Relaxed structures: P6/mmm MgB2(10-11) on P42/mnm TaO2(110)

6 cells of MgB2(10-11) on 4 of TaO2(110), with [2-1-1-3] along [1-12]; the film is strained by +2.2% and −3.3% in the plane and +0.6% along its normal. The learned potential PET-MAD placed the film on the substrate, for up to three pairs of terminations. DFT then relaxed up to 6 Å on each side of the interface, with the rest of the substrate held and the rest of the film rigid, and the same atoms of each slab alone.

The interface (72 B, 36 Mg, 64 O and 32 Ta atoms), relaxed in r2SCAN+rVV10:
204
Lattice="5.7068 6.9976 0 -5.7068 6.9976 0 0 0 40.32" pbc="T T F"
O -5.702 7.001 7.456
O -2.848 7.001 7.456
O 0.005 7.001 7.456
O 2.859 7.001 7.456
O -1.42 2.078 8.589
O 1.433 2.078 8.589
O -1.421 4.9 8.57
O 1.432 4.9 8.57
O -1.42 9.075 8.589
O 1.433 9.075 8.589
O -1.421 11.897 8.57
O 1.432 11.897 8.57
Ta -4.274 6.985 8.71
Ta -1.421 6.985 8.71
Ta 1.433 6.985 8.71
Ta 4.286 6.985 8.71
Ta -2.842 3.491 9.028
Ta 0.011 3.491 9.028
Ta -2.842 10.488 9.028
Ta 0.011 10.488 9.028
O -2.851 6.989 10.199
O 0.003 6.989 10.199
O 2.856 6.989 10.199
O 0.003 13.986 10.199
O -2.854 3.501 10.875
O -0.001 3.501 10.875
O 2.853 3.501 10.875
O -0.001 10.499 10.875
Ta 0 -0.001 12.338
O -4.281 5.492 12.282
O -1.427 5.492 12.282
O 1.426 5.492 12.282
O 4.28 5.492 12.282
Ta -2.854 6.996 12.338
Ta 0 6.996 12.338
Ta 2.853 6.996 12.338
O -4.284 8.502 12.277
O -1.43 8.502 12.277
O 1.423 8.502 12.277
O 4.276 8.502 12.277
Ta -1.425 3.498 12.419
Ta 1.428 3.498 12.419
Ta -1.425 10.495 12.419
Ta 1.428 10.495 12.419
O -2.853 3.499 13.867
O 0 3.499 13.867
O 2.853 3.499 13.867
O 0 10.496 13.867
O 0 0 14.363
O -2.853 6.997 14.363
O 0 6.997 14.363
O 2.853 6.997 14.363
O -1.481 1.983 15.792
Ta -2.831 3.504 15.848
O -1.359 4.998 15.786
O 1.402 4.974 15.783
O -1.397 8.907 15.755
O 1.414 9.033 15.79
O 1.412 11.966 15.802
O -1.505 12.086 15.751
O 1.459 2.01 15.877
Ta -0.029 3.48 15.897
Ta -4.279 6.98 15.887
Ta -1.557 6.978 15.85
Ta 1.431 6.997 15.878
Ta 4.443 7.008 15.899
Ta -0.151 10.502 15.874
Ta -2.776 10.504 15.973
O 0.001 6.981 17.177
O 2.847 6.99 17.15
O -2.831 7.002 17.379
O 0.02 13.898 17.414
O -2.712 3.489 17.784
O 0.299 10.505 17.786
O -0.009 3.512 17.887
O 2.521 3.705 17.965
Ta -1.4 10.524 18.804
O -1.473 8.623 18.949
O -4.2 5.436 19.184
O 1.391 8.429 19.244
O 4.292 8.363 19.201
Ta 1.617 10.475 19.25
Ta -1.42 3.471 19.399
O -1.421 5.498 19.36
O 4.143 5.588 19.362
Ta -2.906 6.995 19.364
Ta 1.184 3.549 19.494
O -4.299 8.499 19.519
O 1.278 5.722 19.638
Ta -5.631 6.918 19.563
Ta -0.27 7.148 19.577
Ta 2.828 7.093 19.67
O -0.026 10.652 20.336
O -2.658 10.389 20.479
O -0.203 2.727 20.991
O -2.92 3.676 20.982
Mg -1.645 11.899 21.626
B 0.34 13.231 21.723
B 3.054 7.174 21.818
B -2.601 9.777 21.843
B 0.149 8.169 21.864
B 0.193 3.749 21.991
B -2.611 4.82 21.956
Mg 1.056 1.352 22.21
Mg 1.048 5.901 22.16
Mg -1.776 7.026 22.224
Mg 0.946 10.466 22.157
Mg -1.864 2.35 22.251
B -3.85 5.915 22.396
B 4.704 7.06 22.351
B 1.76 8.147 22.51
B -1.076 9.277 22.509
B 1.784 3.567 22.63
B -1.051 4.724 22.632
B -0.655 1.043 23.948
B -3.502 6.883 23.939
B 2.163 9.19 23.927
B -0.707 10.353 23.911
B 2.188 4.519 23.996
B -0.669 5.69 23.998
Mg 0.13 12.636 24.236
Mg 3.009 6.771 24.289
Mg 0.131 7.953 24.342
Mg 0.138 3.314 24.393
Mg -2.715 4.46 24.378
Mg -2.699 9.141 24.362
B -4.75 7.919 24.631
B 3.789 9.054 24.643
B 0.943 10.261 24.623
B 0.956 5.611 24.696
B -1.912 6.757 24.697
B -1.894 11.435 24.66
B 1.309 1.896 26.093
B -1.547 3.051 26.1
B 4.173 5.401 26.063
B 1.326 6.572 26.083
B -1.553 7.729 26.096
B 1.295 11.242 26.072
Mg -3.595 6.517 26.445
Mg 4.969 7.675 26.439
Mg 2.118 8.846 26.445
Mg -0.729 10.021 26.446
Mg 2.13 4.194 26.461
Mg -0.73 5.359 26.458
B 0.084 2.964 26.816
B -2.77 4.13 26.816
B 2.937 6.463 26.816
B 0.084 7.629 26.816
B -2.77 8.795 26.816
B 0.084 12.294 26.816
B 0.435 3.965 28.234
B -2.418 5.131 28.234
B 3.288 7.463 28.234
B 0.435 8.63 28.234
B -2.418 9.796 28.234
B 0.435 13.294 28.234
Mg 1.243 1.579 28.564
Mg -1.611 2.745 28.564
Mg 4.096 5.077 28.564
Mg 1.243 6.244 28.564
Mg -1.611 7.41 28.564
Mg 1.243 10.909 28.564
B 2.051 3.873 28.929
B -0.802 5.039 28.929
B -3.656 6.205 28.929
B 4.905 7.371 28.929
B 2.051 8.537 28.929
B -0.802 9.704 28.929
B -0.435 1.355 30.371
B 2.418 4.854 30.371
B -0.435 6.02 30.371
B -3.288 7.186 30.371
B 2.418 9.519 30.371
B -0.435 10.685 30.371
Mg 0.349 3.638 30.609
Mg -2.505 4.804 30.609
Mg 3.202 7.137 30.609
Mg 0.349 8.303 30.609
Mg -2.505 9.469 30.609
Mg 0.349 12.968 30.609
B -1.697 2.367 31.055
B 1.156 5.866 31.055
B -1.697 7.032 31.055
B -4.55 8.198 31.055
B 1.156 10.531 31.055
B -1.697 11.697 31.055
B 1.51 2.193 32.641
B -1.344 3.36 32.641
B 4.363 5.692 32.641
B 1.51 6.859 32.641
B -1.344 8.025 32.641
B 1.51 11.524 32.641
Mg -0.551 0.961 32.843
Mg 2.302 4.459 32.843
Mg -0.551 5.626 32.843
Mg -3.405 6.792 32.843
Mg 2.302 9.124 32.843
Mg -0.551 10.291 32.843
B 0.247 3.187 32.973
B -2.606 4.353 32.973
B 3.101 6.686 32.973
B 0.247 7.852 32.973
B -2.606 9.018 32.973
B 0.247 12.517 32.973

The strained slab of P6/mmm MgB2(10-11) alone (72 B and 36 Mg atoms), relaxed in r2SCAN+rVV10:
108
Lattice="5.7068 6.9976 0 -5.7068 6.9976 0 0 0 24" pbc="T T F"
B 0.213 3.817 6.47
B -2.64 4.984 6.47
B 3.067 7.316 6.47
B 0.213 8.482 6.47
B -2.64 9.649 6.47
B 0.213 13.147 6.47
Mg 1.015 1.359 6.651
Mg -1.838 2.525 6.651
Mg 3.869 4.858 6.651
Mg 1.015 6.024 6.651
Mg -1.838 7.19 6.651
Mg 1.015 10.689 6.651
B 1.794 3.61 6.807
B -1.059 4.777 6.807
B -3.913 5.943 6.806
B 4.647 7.109 6.807
B 1.794 8.275 6.807
B -1.059 9.442 6.807
B -0.69 1.088 8.468
B 2.163 4.587 8.468
B -0.691 5.753 8.468
B -3.544 6.919 8.468
B 2.163 9.252 8.468
B -0.691 10.418 8.468
Mg 0.121 3.316 8.882
Mg -2.733 4.482 8.882
Mg 2.974 6.815 8.882
Mg 0.121 7.981 8.882
Mg -2.733 9.147 8.882
Mg 0.121 12.646 8.882
B 0.902 5.596 9.106
B -1.951 6.763 9.107
B -4.804 7.929 9.107
B 3.756 9.095 9.106
B 0.903 10.261 9.107
B -1.951 11.428 9.107
B 1.278 1.922 10.586
B -1.576 3.088 10.586
B 4.131 5.421 10.586
B 1.278 6.587 10.586
B -1.576 7.753 10.586
B 1.278 11.252 10.586
Mg 2.084 4.199 10.952
Mg -0.77 5.365 10.952
Mg -3.623 6.531 10.952
Mg 4.937 7.697 10.952
Mg 2.084 8.864 10.952
Mg -0.77 10.03 10.952
B 0.034 2.978 11.296
B -2.819 4.145 11.296
B 2.888 6.477 11.296
B 0.034 7.643 11.296
B -2.819 8.81 11.296
B 0.034 12.308 11.296
B 0.386 3.979 12.713
B -2.468 5.145 12.713
B 3.239 7.478 12.713
B 0.386 8.644 12.713
B -2.468 9.81 12.713
B 0.386 13.309 12.713
Mg 1.194 1.593 13.043
Mg -1.66 2.759 13.043
Mg 4.047 5.092 13.043
Mg 1.194 6.258 13.043
Mg -1.66 7.424 13.043
Mg 1.194 10.923 13.043
B 2.002 3.887 13.409
B -0.852 5.053 13.409
B -3.705 6.219 13.409
B 4.855 7.386 13.409
B 2.002 8.552 13.409
B -0.852 9.718 13.409
B -0.484 1.37 14.851
B 2.369 4.868 14.851
B -0.484 6.035 14.851
B -3.338 7.201 14.851
B 2.369 9.533 14.851
B -0.484 10.7 14.851
Mg 0.299 3.652 15.088
Mg -2.554 4.819 15.088
Mg 3.153 7.151 15.088
Mg 0.299 8.318 15.088
Mg -2.554 9.484 15.088
Mg 0.299 12.982 15.088
B -1.746 2.381 15.535
B 1.107 5.88 15.535
B -1.746 7.046 15.535
B -4.6 8.213 15.535
B 1.107 10.545 15.535
B -1.746 11.711 15.535
B 1.461 2.208 17.12
B -1.393 3.374 17.12
B 4.314 5.707 17.12
B 1.461 6.873 17.12
B -1.393 8.039 17.12
B 1.461 11.538 17.12
Mg -0.6 0.975 17.323
Mg 2.253 4.474 17.323
Mg -0.6 5.64 17.323
Mg -3.454 6.806 17.323
Mg 2.253 9.139 17.323
Mg -0.6 10.305 17.323
B 0.198 3.202 17.453
B -2.655 4.368 17.453
B 3.051 6.7 17.453
B 0.198 7.867 17.453
B -2.656 9.033 17.453
B 0.198 12.532 17.453
